Relaxed surfaces of Cu2Al2Te3S (C2)

Miller indices refer to the conventional cell with roughly a = 12.9 Å, b = 5.9 Å, c = 5.9 Å, beta = 116.2°. A slab's termination, or an adsorbate's site, needn't be the most stable one. Unless it was free, the lattice is the bulk crystal's, which may come from another functional.

A (110) slab (6 Al, 6 Cu, 3 S and 9 Te atoms), relaxed in r2SCAN with the first 10 atoms held:
24
Lattice="5.8611 0 0 -2.853 6.4939 0 0 0 29.0941" pbc="T T F"
Te 0 1.917 11.519
Cu -1.602 3.815 12.352
Te -0.022 5.812 12.796
Cu 1.602 1.459 13.541
S 2.931 3.243 14.147
Al 1.597 5.047 14.697
Te 0.022 0.629 15.411
Al 4.264 2.612 15.925
Te 0 4.551 16.742
Cu -1.602 6.449 17.575
Te 0.279 3.134 7.189
Cu 4.414 1.664 8.056
Cu -0.834 4.92 8.608
S 2.842 0.538 9.02
Al 1.463 2.427 9.375
Te 3.023 4.447 10.129
Al 1.443 6.457 10.728
Te 2.834 1.977 18.027
Cu 1.457 4.024 18.851
S 2.812 5.863 19.248
Al 4.46 1.248 19.972
Al -1.143 5.465 20.368
Te 0.041 3.247 20.857
Te 2.834 0.658 21.884

A (110) slab (6 Al, 6 Cu, 3 S and 9 Te atoms), relaxed in r2SCAN with the first 10 atoms held:
24
Lattice="5.8611 0 0 -2.853 6.4939 0 0 0 29.3205" pbc="T T F"
Cu 1.602 1.459 11.746
S 2.931 3.243 12.352
Al 1.597 5.047 12.902
Te 0.022 0.629 13.616
Al 4.264 2.612 14.13
Te 0 4.551 14.947
Cu -1.602 6.449 15.78
Te 2.83 1.953 16.223
Cu 1.602 4.093 16.968
S 2.931 5.877 17.575
S 2.938 0.686 7.348
Te 3.107 4.59 8.109
Al 2.006 2.325 8.428
Al 1.433 6.409 8.929
Te -0.098 1.949 9.841
Cu 4.092 3.872 10.409
Te -0.035 5.772 11.009
Al 4.471 1.182 18.11
Te -0.036 3.343 18.812
Al -1.756 5.257 19.5
Te 2.746 0.775 20.071
Cu 1.816 3.202 20.489
Cu 1.509 5.739 21.055
Te 3.39 4.523 21.911

A (11-1) slab (6 Al, 6 Cu, 3 S and 9 Te atoms), relaxed in r2SCAN with the first 8 atoms held:
24
Lattice="7.0929 0 0 -2.3238 6.769 0 0 0 24.8347" pbc="T T F"
Te 0.602 0.972 11.289
Al 0.791 3.607 11.27
S 2.979 4.346 11.302
Cu 2.989 6.651 11.276
Al 4.093 3.59 13.179
Te 4.12 0.971 13.294
Te -0.533 4.422 13.381
Cu 1.666 0.229 13.565
Te 3.072 4.17 6.777
S 0.606 0.79 7.311
Cu 1.014 2.999 7.66
Al 3.49 6.414 7.851
Al 1.825 0.156 9.093
Te 4.219 1.129 9.224
Cu 3.925 3.915 9.199
Te -0.568 4.322 9.153
Te 2.907 4.416 15.337
Al 5.494 0.279 15.441
S 0.553 1.108 15.403
Cu 0.416 3.498 15.636
Al -0.288 6.627 16.583
Cu 4.633 3.348 16.801
Te 4.178 0.993 17.563
Te -0.512 4.451 17.841

A (001) slab (6 Al, 6 Cu, 3 S and 9 Te atoms), relaxed in r2SCAN with the first 10 atoms held:
24
Lattice="5.849 0 0 -2.9245 6.4619 0 0 0 29.6307" pbc="T T F"
Cu 0.007 4.479 11.983
Te -1.622 6.435 12.389
Al 2.655 2.069 13.163
S 1.351 3.882 13.757
Al 2.655 5.694 14.351
Te 4.227 1.328 15.125
Cu 0.007 3.284 15.531
Te -1.592 5.175 16.386
Cu 2.931 0.605 17.242
Te 1.302 2.561 17.648
Te -1.755 3.966 7.029
S 1.301 1.397 8.451
Al -0.838 5.79 8.524
Al 2.696 3.104 9.019
Te 1.309 5.209 9.876
Cu 0.049 0.687 10.223
Te 4.254 2.59 11.121
Al 2.694 4.623 18.433
S 4.324 0.021 18.952
Al -0.202 1.785 19.688
Cu 2.62 0.026 20.388
Te -1.471 4.013 20.371
Cu 2.668 2.516 21.232
Te 0.893 1.054 21.928
